Relaxed surfaces of AuPd5Sn2 (Immm)

Miller indices refer to the conventional cell with roughly a = 4.0 Å, b = 4.1 Å, c = 16.1 Å. A slab's termination, or an adsorbate's site, needn't be the most stable one. Unless it was free, the lattice is the bulk crystal's, which may come from another functional.

A (114) slab (4 Au, 20 Pd and 8 Sn atoms), relaxed in r2SCAN with the first 16 atoms held:
32
Lattice="5.6585 0 0 2.5471 9.9927 0 0 0 21.4388" pbc="T T F"
Sn 0.423 0.181 9.47
Pd 5.941 5.261 9.528
Pd 4.456 7.783 9.544
Pd 3.253 0.342 9.581
Pd 1.767 2.801 9.554
Au 4.597 2.801 9.554
Sn 3.111 5.422 9.638
Pd 7.285 7.812 9.564
Sn 5.941 8.575 11.801
Au 1.908 1.203 11.885
Pd 4.738 1.203 11.885
Pd 3.253 3.663 11.858
Pd 1.767 6.185 11.875
Pd 4.597 6.214 11.894
Pd 3.111 8.736 11.911
Sn 6.082 3.823 11.968
Sn 3.135 1.847 7.164
Au 1.511 4.402 7.155
Pd 7.162 9.403 7.246
Pd 5.961 1.882 7.291
Pd 4.316 4.418 7.338
Pd 2.943 6.902 7.277
Sn 5.769 6.987 7.276
Pd 4.333 9.428 7.259
Pd 0.544 2.122 14.148
Pd 4.736 9.579 14.101
Pd 1.89 4.594 14.193
Pd 4.719 4.569 14.18
Sn 3.283 7.01 14.162
Pd 6.109 7.095 14.161
Sn 3.37 2.157 14.274
Au 7.541 9.595 14.284

A (114) slab (4 Au, 20 Pd and 8 Sn atoms), relaxed in r2SCAN with the first 16 atoms held:
32
Lattice="5.6585 0 0 2.5471 9.9927 0 0 0 21.4388" pbc="T T F"
Sn 3.135 1.847 5.914
Au 1.511 4.402 5.905
Pd 5.961 1.882 6.041
Pd 2.943 6.902 6.027
Sn 5.769 6.987 6.026
Pd 4.333 9.428 6.009
Pd 7.162 9.403 5.996
Pd 4.316 4.418 6.088
Sn 0.423 0.181 8.22
Pd 3.253 0.342 8.331
Pd 1.767 2.801 8.304
Au 4.597 2.801 8.304
Pd 5.941 5.261 8.278
Pd 4.456 7.783 8.294
Pd 7.285 7.812 8.314
Sn 3.111 5.422 8.388
Sn 5.94 8.492 10.55
Au 1.745 1.224 10.562
Pd 3.248 3.618 10.602
Pd 1.766 6.126 10.61
Pd 4.567 6.169 10.622
Pd 3.107 8.691 10.633
Pd 4.557 1.03 10.725
Sn 6.028 3.783 10.729
Pd 4.835 9.64 12.763
Pd 6.111 2.072 12.89
Pd 1.835 4.547 12.937
Pd 4.677 4.547 12.94
Sn 3.257 6.944 12.906
Pd 6.063 7.059 12.897
Sn 3.304 2.172 13.02
Au 7.643 9.475 13.073

A (114) slab with H added as an adsorbate (8 Au, 1 H, 40 Pd and 16 Sn atoms), relaxed in r2SCAN with the first 32 atoms held:
65
Lattice="-3.1115 9.9927 0 -11.317 0 0 0 0 21.4388" pbc="T T F"
Sn -8.182 1.847 5.914
Sn -2.524 1.847 5.914
Au -9.806 4.402 5.905
Au -4.147 4.402 5.905
Pd -11.015 1.882 6.041
Pd -5.356 1.882 6.041
Pd -8.374 6.902 6.027
Pd -2.716 6.902 6.027
Sn -11.207 6.987 6.026
Sn -5.548 6.987 6.026
Pd -12.643 9.428 6.009
Pd -9.814 9.403 5.996
Pd -6.984 9.428 6.009
Pd -4.155 9.403 5.996
Pd -12.659 4.418 6.088
Pd -7.001 4.418 6.088
Sn -10.894 0.181 8.22
Sn -5.235 0.181 8.22
Pd -8.064 0.342 8.331
Pd -2.406 0.342 8.331
Pd -9.55 2.801 8.304
Au -6.72 2.801 8.304
Pd -3.891 2.801 8.304
Au -1.062 2.801 8.304
Pd -11.035 5.261 8.278
Pd -5.376 5.261 8.278
Pd -12.52 7.783 8.294
Pd -9.691 7.812 8.314
Pd -6.861 7.783 8.294
Pd -4.032 7.812 8.314
Sn -8.206 5.422 8.388
Sn -2.547 5.422 8.388
Sn -11.038 8.485 10.547
Sn -5.376 8.489 10.542
Au -9.591 1.248 10.578
Au -3.923 1.213 10.554
Pd -8.065 3.616 10.599
Pd -2.42 3.617 10.594
Pd -9.556 6.112 10.615
Pd -3.895 6.134 10.61
Pd -12.415 6.161 10.628
Pd -6.755 6.173 10.622
Pd -13.859 8.702 10.624
Pd -8.222 8.684 10.639
Pd -6.767 1.024 10.724
Pd -1.105 1.045 10.745
Sn -10.953 3.78 10.732
Sn -5.288 3.785 10.716
Pd -12.136 9.65 12.758
Pd -6.478 9.631 12.754
Pd -5.202 2.067 12.882
Pd -6.637 4.545 12.93
Pd -3.824 4.552 12.925
Sn -8.067 6.929 12.911
Sn -2.402 6.929 12.911
Pd -10.921 7.075 12.892
Pd -5.26 7.053 12.896
Pd -10.871 2.066 12.977
Sn -7.987 2.157 13.015
Sn -2.388 2.169 13.009
Pd -12.294 4.511 12.969
Pd -9.476 4.515 12.974
Au -9.323 9.469 13.083
Au -3.655 9.463 13.059
H -10.886 3.724 13.839

A (114) slab with H added as an adsorbate (8 Au, 1 H, 40 Pd and 16 Sn atoms), relaxed in r2SCAN with the first 32 atoms held:
65
Lattice="-3.1115 9.9927 0 -11.317 0 0 0 0 21.4388" pbc="T T F"
Sn -8.182 1.847 5.914
Sn -2.524 1.847 5.914
Au -9.806 4.402 5.905
Au -4.147 4.402 5.905
Pd -11.015 1.882 6.041
Pd -5.356 1.882 6.041
Pd -8.374 6.902 6.027
Pd -2.716 6.902 6.027
Sn -11.207 6.987 6.026
Sn -5.548 6.987 6.026
Pd -12.643 9.428 6.009
Pd -9.814 9.403 5.996
Pd -6.984 9.428 6.009
Pd -4.155 9.403 5.996
Pd -12.659 4.418 6.088
Pd -7.001 4.418 6.088
Sn -10.894 0.181 8.22
Sn -5.235 0.181 8.22
Pd -8.064 0.342 8.331
Pd -2.406 0.342 8.331
Pd -9.55 2.801 8.304
Au -6.72 2.801 8.304
Pd -3.891 2.801 8.304
Au -1.062 2.801 8.304
Pd -11.035 5.261 8.278
Pd -5.376 5.261 8.278
Pd -12.52 7.783 8.294
Pd -9.691 7.812 8.314
Pd -6.861 7.783 8.294
Pd -4.032 7.812 8.314
Sn -8.206 5.422 8.388
Sn -2.547 5.422 8.388
Sn -11.036 8.478 10.546
Au -9.558 1.205 10.563
Au -3.903 1.206 10.559
Pd -8.051 3.601 10.613
Pd -2.43 3.607 10.611
Pd -9.551 6.109 10.607
Pd -3.898 6.126 10.615
Pd -12.416 6.158 10.622
Pd -6.754 6.166 10.619
Sn -5.371 8.477 10.561
Pd -13.875 8.68 10.631
Pd -8.212 8.676 10.632
Pd -6.742 1.02 10.715
Pd -1.079 1.038 10.703
Sn -10.946 3.763 10.712
Sn -5.283 3.778 10.726
Pd -12.159 9.602 12.766
Pd -6.497 9.599 12.758
Pd -10.851 2.047 12.891
Pd -5.192 2.055 12.88
Pd -12.29 4.522 12.92
Pd -9.479 4.525 12.918
Pd -6.664 4.527 12.95
Sn -8.073 6.946 12.907
Sn -2.378 6.949 12.911
Pd -10.905 7.034 12.897
Sn -8.015 2.131 13.017
Sn -2.338 2.132 13.008
Pd -3.788 4.544 12.959
Pd -5.266 7.04 12.995
Au -9.347 9.472 13.069
Au -3.698 9.46 13.066
H -5.232 5.251 13.731

A (114) slab with S added as an adsorbate (8 Au, 40 Pd, 1 S and 16 Sn atoms), relaxed in r2SCAN with the first 32 atoms held:
65
Lattice="-3.1115 9.9927 0 -11.317 0 0 0 0 21.4388" pbc="T T F"
Sn -8.182 1.847 5.914
Sn -2.524 1.847 5.914
Au -9.806 4.402 5.905
Au -4.147 4.402 5.905
Pd -11.015 1.882 6.041
Pd -5.356 1.882 6.041
Pd -8.374 6.902 6.027
Pd -2.716 6.902 6.027
Sn -11.207 6.987 6.026
Sn -5.548 6.987 6.026
Pd -12.643 9.428 6.009
Pd -9.814 9.403 5.996
Pd -6.984 9.428 6.009
Pd -4.155 9.403 5.996
Pd -12.659 4.418 6.088
Pd -7.001 4.418 6.088
Sn -10.894 0.181 8.22
Sn -5.235 0.181 8.22
Pd -8.064 0.342 8.331
Pd -2.406 0.342 8.331
Pd -9.55 2.801 8.304
Au -6.72 2.801 8.304
Pd -3.891 2.801 8.304
Au -1.062 2.801 8.304
Pd -11.035 5.261 8.278
Pd -5.376 5.261 8.278
Pd -12.52 7.783 8.294
Pd -9.691 7.812 8.314
Pd -6.861 7.783 8.294
Pd -4.032 7.812 8.314
Sn -8.206 5.422 8.388
Sn -2.547 5.422 8.388
Au -9.574 1.209 10.549
Sn -11.033 8.494 10.542
Sn -5.378 8.475 10.548
Au -3.944 1.259 10.592
Pd -8.066 3.615 10.606
Pd -2.416 3.625 10.608
Pd -9.552 6.129 10.607
Pd -6.76 6.149 10.626
Pd -3.889 6.107 10.613
Pd -12.41 6.172 10.624
Pd -13.891 8.684 10.629
Pd -8.201 8.697 10.623
Pd -1.105 1.034 10.699
Pd -6.751 1.052 10.748
Sn -10.947 3.786 10.732
Sn -5.292 3.782 10.758
Pd -12.162 9.604 12.748
Pd -6.482 9.627 12.745
Pd -10.863 2.045 12.875
Pd -12.302 4.54 12.936
Pd -9.488 4.548 12.93
Sn -8.063 6.927 12.914
Sn -2.394 6.934 12.916
Pd -10.904 7.055 12.892
Pd -5.268 7.077 12.897
Sn -8.073 2.144 13.004
Pd -5.175 2.059 13.033
Sn -2.301 2.137 13.014
Pd -6.667 4.529 13.009
Pd -3.802 4.564 13.019
Au -9.318 9.472 13.058
Au -3.678 9.459 13.074
S -5.229 3.774 14.675

A (114) slab with S added as an adsorbate (8 Au, 40 Pd, 1 S and 16 Sn atoms), relaxed in r2SCAN with the first 32 atoms held:
65
Lattice="-3.1115 9.9927 0 -11.317 0 0 0 0 21.4388" pbc="T T F"
Sn -8.182 1.847 5.914
Sn -2.524 1.847 5.914
Au -9.806 4.402 5.905
Au -4.147 4.402 5.905
Pd -11.015 1.882 6.041
Pd -5.356 1.882 6.041
Pd -8.374 6.902 6.027
Pd -2.716 6.902 6.027
Sn -11.207 6.987 6.026
Sn -5.548 6.987 6.026
Pd -12.643 9.428 6.009
Pd -9.814 9.403 5.996
Pd -6.984 9.428 6.009
Pd -4.155 9.403 5.996
Pd -12.659 4.418 6.088
Pd -7.001 4.418 6.088
Sn -10.894 0.181 8.22
Sn -5.235 0.181 8.22
Pd -8.064 0.342 8.331
Pd -2.406 0.342 8.331
Pd -9.55 2.801 8.304
Au -6.72 2.801 8.304
Pd -3.891 2.801 8.304
Au -1.062 2.801 8.304
Pd -11.035 5.261 8.278
Pd -5.376 5.261 8.278
Pd -12.52 7.783 8.294
Pd -9.691 7.812 8.314
Pd -6.861 7.783 8.294
Pd -4.032 7.812 8.314
Sn -8.206 5.422 8.388
Sn -2.547 5.422 8.388
Au -3.917 1.223 10.533
Sn -11.037 8.477 10.534
Au -9.563 1.204 10.552
Pd -8.035 3.584 10.63
Pd -2.434 3.606 10.619
Pd -9.552 6.106 10.598
Pd -12.416 6.154 10.613
Pd -6.753 6.154 10.643
Sn -5.377 8.476 10.55
Pd -13.882 8.688 10.633
Pd -8.201 8.674 10.647
Pd -6.74 1.009 10.712
Pd -1.093 1.028 10.715
Sn -10.941 3.768 10.717
Sn -5.273 3.789 10.704
Pd -3.901 6.137 10.652
Pd -6.487 9.686 12.737
Pd -12.153 9.607 12.762
Pd -10.837 2.054 12.881
Pd -5.168 2.076 12.862
Pd -12.261 4.54 12.925
Pd -9.472 4.53 12.925
Sn -8.129 6.96 12.892
Sn -2.323 6.985 12.904
Pd -10.882 7.067 12.901
Sn -8.024 2.123 13.012
Sn -2.297 2.166 13.019
Pd -6.674 4.493 12.969
Pd -3.735 4.554 12.97
Pd -5.376 7.151 13.072
Au -9.333 9.512 13.083
Au -3.674 9.473 13.082
S -5.216 5.316 14.539

A (114) slab with S added as an adsorbate (8 Au, 40 Pd, 1 S and 16 Sn atoms), relaxed in r2SCAN with the first 32 atoms held:
65
Lattice="-3.1115 9.9927 0 -11.317 0 0 0 0 21.4388" pbc="T T F"
Sn -8.182 1.847 5.914
Sn -2.524 1.847 5.914
Au -9.806 4.402 5.905
Au -4.147 4.402 5.905
Pd -11.015 1.882 6.041
Pd -5.356 1.882 6.041
Pd -8.374 6.902 6.027
Pd -2.716 6.902 6.027
Sn -11.207 6.987 6.026
Sn -5.548 6.987 6.026
Pd -12.643 9.428 6.009
Pd -9.814 9.403 5.996
Pd -6.984 9.428 6.009
Pd -4.155 9.403 5.996
Pd -12.659 4.418 6.088
Pd -7.001 4.418 6.088
Sn -10.894 0.181 8.22
Sn -5.235 0.181 8.22
Pd -8.064 0.342 8.331
Pd -2.406 0.342 8.331
Pd -9.55 2.801 8.304
Au -6.72 2.801 8.304
Pd -3.891 2.801 8.304
Au -1.062 2.801 8.304
Pd -11.035 5.261 8.278
Pd -5.376 5.261 8.278
Pd -12.52 7.783 8.294
Pd -9.691 7.812 8.314
Pd -6.861 7.783 8.294
Pd -4.032 7.812 8.314
Sn -8.206 5.422 8.388
Sn -2.547 5.422 8.388
Au -3.884 1.211 10.546
Sn -11.045 8.517 10.54
Sn -5.379 8.494 10.544
Au -9.567 1.262 10.6
Pd -2.397 3.625 10.601
Pd -9.565 6.131 10.609
Pd -3.894 6.141 10.605
Pd -12.408 6.172 10.612
Pd -6.762 6.158 10.617
Pd -13.858 8.711 10.616
Pd -8.223 8.691 10.627
Pd -6.723 1.041 10.679
Pd -1.075 1.067 10.72
Pd -8.078 3.593 10.661
Sn -5.295 3.799 10.734
Sn -10.924 3.783 10.77
Pd -6.496 9.617 12.756
Pd -12.168 9.669 12.763
Pd -5.125 2.06 12.877
Pd -3.844 4.569 12.936
Sn -2.407 6.938 12.901
Sn -8.058 6.971 12.895
Pd -5.284 7.034 12.891
Pd -10.954 7.137 12.872
Pd -11.022 2.02 12.972
Sn -2.399 2.178 13.019
Pd -6.672 4.521 12.951
Pd -12.329 4.579 12.954
Pd -9.539 4.699 13.003
Au -3.695 9.418 13.049
Sn -7.816 2.056 13.122
Au -9.335 9.492 13.077
S -9.617 2.999 14.591

A (114) slab (8 Au, 40 Pd and 16 Sn atoms), relaxed in r2SCAN with the first 32 atoms held:
64
Lattice="-3.1115 9.9927 0 -11.317 0 0 0 0 21.4388" pbc="T T F"
Sn -8.182 1.847 5.914
Sn -2.524 1.847 5.914
Au -9.806 4.402 5.905
Au -4.147 4.402 5.905
Pd -11.015 1.882 6.041
Pd -5.356 1.882 6.041
Pd -8.374 6.902 6.027
Pd -2.716 6.902 6.027
Sn -11.207 6.987 6.026
Sn -5.548 6.987 6.026
Pd -12.643 9.428 6.009
Pd -9.814 9.403 5.996
Pd -6.984 9.428 6.009
Pd -4.155 9.403 5.996
Pd -12.659 4.418 6.088
Pd -7.001 4.418 6.088
Sn -10.894 0.181 8.22
Sn -5.235 0.181 8.22
Pd -8.064 0.342 8.331
Pd -2.406 0.342 8.331
Pd -9.55 2.801 8.304
Au -6.72 2.801 8.304
Pd -3.891 2.801 8.304
Au -1.062 2.801 8.304
Pd -11.035 5.261 8.278
Pd -5.376 5.261 8.278
Pd -12.52 7.783 8.294
Pd -9.691 7.812 8.314
Pd -6.861 7.783 8.294
Pd -4.032 7.812 8.314
Sn -8.206 5.422 8.388
Sn -2.547 5.422 8.388
Sn -11.037 8.493 10.548
Sn -5.379 8.492 10.548
Au -9.571 1.216 10.563
Au -3.914 1.218 10.559
Pd -8.07 3.614 10.603
Pd -2.411 3.616 10.601
Pd -9.551 6.124 10.609
Pd -3.895 6.124 10.609
Pd -12.41 6.171 10.622
Pd -6.751 6.169 10.623
Pd -13.875 8.688 10.636
Pd -8.213 8.688 10.637
Pd -6.756 1.032 10.723
Pd -1.1 1.032 10.727
Sn -10.945 3.783 10.73
Sn -5.287 3.781 10.729
Pd -12.145 9.625 12.768
Pd -6.482 9.635 12.765
Pd -10.86 2.071 12.891
Pd -5.199 2.076 12.89
Pd -12.298 4.54 12.937
Pd -9.479 4.548 12.938
Pd -6.639 4.544 12.936
Pd -3.825 4.553 12.937
Sn -8.059 6.945 12.91
Sn -2.402 6.94 12.909
Pd -10.913 7.054 12.894
Pd -5.258 7.057 12.891
Sn -8.011 2.163 13.021
Sn -2.356 2.167 13.023
Au -9.331 9.477 13.077
Au -3.673 9.472 13.08
